Relaxed surfaces of Sb2Te2S (Pnma)

Miller indices refer to the conventional cell with roughly a = 12.4 Å, b = 4.1 Å, c = 12.2 Å. A slab's termination, or an adsorbate's site, needn't be the most stable one. Unless it was free, the lattice is the bulk crystal's, which may come from another functional.

A (100) slab (4 S, 8 Sb and 8 Te atoms), relaxed in r2SCAN+rVV10:
20
Lattice="4.1236 0 0 0 11.944 0 0 0 26.1797" pbc="T T F"
Te 3.093 7.975 7.131
Te 1.031 11.35 7.894
Sb 1.031 6.21 8.261
Sb 3.093 9.994 9.296
S 3.093 4.462 9.546
Sb 1.031 2.295 10.262
S 1.031 7.334 10.41
Te 3.093 0.614 11.394
Sb 3.093 5.718 11.643
Te 1.031 3.769 12.681
Te 3.093 9.741 13.498
Sb 1.031 11.69 14.537
Te 1.031 6.586 14.786
S 3.093 1.362 15.77
Sb 3.093 8.267 15.918
S 1.031 10.434 16.633
Sb 1.031 4.022 16.883
Sb 3.093 0.238 17.918
Te 3.093 5.378 18.286
Te 1.031 2.003 19.048

A (301) slab (12 S, 24 Sb and 24 Te atoms), relaxed in r2SCAN+rVV10 with the first 30 atoms held:
60
Lattice="4.1236 0 0 0 38.0994 0 0 0 29.1108" pbc="T T F"
Te 3.093 16.971 11.275
Sb 3.093 25.088 12.001
Sb 1.031 10.272 12.125
Sb 3.093 6.483 12.162
Te 1.031 22.943 12.319
Te 3.093 1.957 12.733
Sb 3.093 14.628 12.927
Sb 1.031 18.417 12.89
Sb 1.031 37.911 13.051
Sb 1.031 33.43 13.61
S 3.093 35.936 13.642
Te 1.031 7.929 13.777
Te 3.093 11.262 13.853
Te 3.093 31.565 14.306
S 1.031 16.575 14.504
S 3.093 19.558 14.607
Te 1.031 4.568 14.805
Te 1.031 24.871 15.258
Te 3.093 28.204 15.334
S 1.031 0.196 15.469
Sb 3.093 2.702 15.501
Sb 3.093 36.321 16.06
Sb 3.093 17.716 16.221
Sb 1.031 21.505 16.184
Te 1.031 34.176 16.378
Te 3.093 13.19 16.792
Sb 1.031 29.65 16.949
Sb 3.093 25.861 16.986
Sb 1.031 11.045 17.11
Te 1.031 19.162 17.836
Te 3.093 5.285 7.331
Te 1.031 1.585 8.24
Te 3.093 28.848 8.616
Sb 1.031 6.867 8.827
Sb 1.031 26.74 9.064
Sb 3.093 3.201 9.315
Sb 1.031 22.251 9.58
S 3.093 24.764 9.602
Te 3.093 20.312 9.834
S 3.093 8.213 10.458
S 1.031 5.241 10.612
Te 1.031 31.659 10.629
Te 1.031 13.621 11.193
Sb 3.093 29.802 11.328
S 1.031 27.102 11.458
S 3.093 9.031 17.653
Sb 1.031 6.33 17.783
Te 3.093 22.512 17.917
Te 3.093 4.474 18.482
S 3.093 30.892 18.498
S 1.031 27.92 18.653
Te 1.031 15.821 19.277
S 1.031 11.369 19.509
Sb 3.093 13.882 19.531
Sb 1.031 32.932 19.796
Sb 3.093 9.393 20.047
Sb 3.093 29.266 20.284
Te 1.031 7.285 20.494
Te 3.093 34.548 20.871
Te 1.031 30.848 21.78

A (201) slab (8 S, 16 Sb and 16 Te atoms), relaxed in r2SCAN+rVV10 with the first 20 atoms held:
40
Lattice="4.1236 0 0 0 27.1711 0 0 0 28.2831" pbc="T T F"
S 3.093 22.468 11.745
Sb 1.031 9.163 12.831
Sb 1.031 13.677 12.948
Te 3.093 15.845 12.954
Sb 3.093 20.407 13.066
Te 1.031 0.454 13.182
Te 3.093 7.215 13.241
S 3.093 11.636 13.237
Sb 1.031 24.159 13.595
Te 3.093 3.738 13.755
Te 1.031 21.595 14.879
Sb 3.093 1.174 15.039
S 1.031 13.696 15.397
Te 1.031 18.118 15.393
Te 3.093 24.879 15.452
Sb 1.031 4.926 15.569
Te 1.031 9.487 15.68
Sb 3.093 11.655 15.686
Sb 3.093 16.17 15.803
S 1.031 2.865 16.889
Te 3.093 23.797 7.181
Sb 1.031 25.756 7.22
Te 3.093 5.258 7.253
Sb 1.031 3.098 7.394
S 3.093 1.099 7.655
Te 3.093 20.16 8.146
Te 1.031 16.382 8.329
Te 1.031 7.801 9.62
Sb 3.093 17.76 9.7
S 1.031 3.115 9.821
Sb 1.031 21.518 9.861
Te 1.031 26.034 10.021
Sb 3.093 1.086 10.086
Sb 3.093 5.869 10.054
S 1.031 19.558 11.307
S 3.093 5.812 17.332
Sb 3.093 3.867 18.761
Sb 1.031 7.589 18.998
Te 3.093 8.907 20.417
Te 1.031 5.152 20.519

A (101) slab (8 S, 16 Sb and 16 Te atoms), relaxed in r2SCAN+rVV10:
40
Lattice="4.1236 0 0 0 17.6151 0 0 0 33.0981" pbc="T T F"
Te 1.031 12.607 8.31
Te 3.093 2.292 8.756
Te 3.093 16.234 9.164
Sb 1.031 4.126 9.429
Sb 3.093 13.492 10.045
S 3.093 6.376 10.628
Sb 1.031 8.308 10.992
Sb 1.031 17.065 11.142
Te 3.093 10.394 11.629
S 1.031 14.807 12.054
Te 1.031 3.504 12.178
Sb 3.093 5.592 12.947
S 1.031 7.57 13.31
S 3.093 17.449 13.3
Sb 3.093 15.094 13.994
Sb 3.093 10.101 14.445
Te 1.031 12.039 14.772
Sb 1.031 0.808 15.431
Te 1.031 4.176 15.674
Te 1.031 15.62 16.096
Te 3.093 7.259 17.002
Te 3.093 1.087 17.424
Sb 3.093 4.456 17.667
Te 3.093 10.839 18.326
Sb 1.031 12.777 18.653
Sb 1.031 7.785 19.104
S 1.031 5.429 19.798
S 3.093 15.308 19.788
Sb 1.031 17.286 20.151
Te 3.093 1.76 20.92
S 3.093 8.072 21.044
Te 1.031 12.484 21.469
Sb 3.093 5.814 21.956
Sb 3.093 14.57 22.106
S 1.031 16.502 22.47
Sb 1.031 9.386 23.053
Sb 3.093 1.137 23.669
Te 1.031 6.644 23.934
Te 1.031 2.971 24.342
Te 3.093 10.271 24.788
